Relaxed structures: P63/mmc PtSn(10-11) on Fm-3m TiN(100)

1 cell of PtSn(10-11) on 3 of TiN(100), with [1-210] along [001]; the film is strained by +2.5% and −2.8% in the plane and +0.4% along its normal. The learned potential PET-MAD placed the film on the substrate, for up to three pairs of terminations. DFT then relaxed up to 6 Å on each side of the interface, with the rest of the substrate held and the rest of the film rigid, and the same atoms of each slab alone.

The strained slab of P63/mmc PtSn(10-11) alone (8 Pt and 8 Sn atoms), relaxed in r2SCAN+rVV10:
16
Lattice="2.9929 2.9929 0 -5.9858 2.9929 0 0 0 24" pbc="T T F"
Pt -1.568 4.576 6.833
Sn -0.237 0.247 7.797
Pt 0.083 2.913 8.114
Sn -2.638 2.652 8.248
Pt -4.292 4.328 9.581
Sn 0.004 2.99 10.827
Pt -2.692 2.686 11.02
Sn -2.408 5.416 11.213
Pt -1.093 1.098 12.527
Sn -2.76 2.764 13.815
Pt -2.476 5.472 13.985
Sn 0.788 2.21 14.217
Pt -0.914 3.906 15.559
Sn -2.587 5.582 16.787
Pt 0.795 2.199 16.892
Sn -1.945 1.946 17.162

The interface (18 N, 8 Pt, 8 Sn and 18 Ti atoms), relaxed in r2SCAN+rVV10:
52
Lattice="2.9929 2.9929 0 -5.9858 2.9929 0 0 0 38.4" pbc="T T F"
N -5.984 2.993 7.375
N -2.991 2.993 7.375
N 0.001 2.992 7.375
Ti -1.496 1.494 7.557
Ti -4.489 4.487 7.557
Ti -1.496 4.487 7.557
N -1.497 1.495 9.538
N -4.49 4.488 9.538
N -1.497 4.488 9.538
Ti -2.995 2.991 9.558
Ti -0.002 2.991 9.558
Ti 2.991 2.991 9.558
Ti -1.499 1.496 11.638
Ti 1.494 1.496 11.638
Ti -1.499 4.489 11.638
N -2.993 2.992 11.668
N 0 2.992 11.668
N 2.992 2.992 11.668
N -1.5 1.499 13.746
N 1.494 1.498 13.747
N -1.499 4.492 13.748
Ti -2.995 2.994 13.774
Ti -0.008 3 13.796
Ti -2.993 5.984 13.799
N -0.007 0.007 15.917
Ti -1.524 1.526 15.874
N -2.997 2.997 15.942
N 0 2.994 15.899
Ti -4.476 4.476 15.877
Ti -1.496 4.489 15.886
Ti -0.002 0.004 17.924
Ti -0.004 2.999 17.936
N -1.494 1.496 17.973
N 1.491 1.504 17.97
N -1.506 4.501 17.97
Ti -3.014 3.017 18.155
Sn -0.178 3.165 20.771
Pt -2.929 2.918 20.891
Sn -2.56 5.543 21.065
Pt -1.256 1.251 22.36
Sn -2.945 2.913 23.658
Pt -2.66 5.617 23.854
Sn 0.611 2.361 24.033
Pt -1.072 4.036 25.372
Sn -2.751 5.707 26.638
Pt 0.53 2.425 26.826
Sn -2.174 2.138 27.023
Pt -3.853 3.816 28.302
Sn 0.462 2.49 29.621
Pt -2.245 2.203 29.736
Sn -1.91 4.865 30.087
Pt -0.592 0.543 31.044

The strained slab of P63/mmc PtSn(10-11) alone (8 Pt and 8 Sn atoms), relaxed in r2SCAN+rVV10:
16
Lattice="2.9929 2.9929 0 -5.9858 2.9929 0 0 0 24" pbc="T T F"
Sn -0.195 3.182 6.825
Pt -2.938 2.94 7.103
Sn -2.562 5.554 7.194
Pt -1.247 1.248 8.439
Sn -2.95 2.94 9.762
Pt -2.68 5.647 9.987
Sn 0.605 2.374 10.16
Pt -1.067 4.058 11.467
Sn -2.745 5.731 12.762
Pt 0.536 2.448 12.951
Sn -2.168 2.162 13.148
Pt -3.846 3.839 14.427
Sn 0.468 2.514 15.746
Pt -2.239 2.227 15.86
Sn -1.904 4.889 16.212
Pt -0.586 0.567 17.169
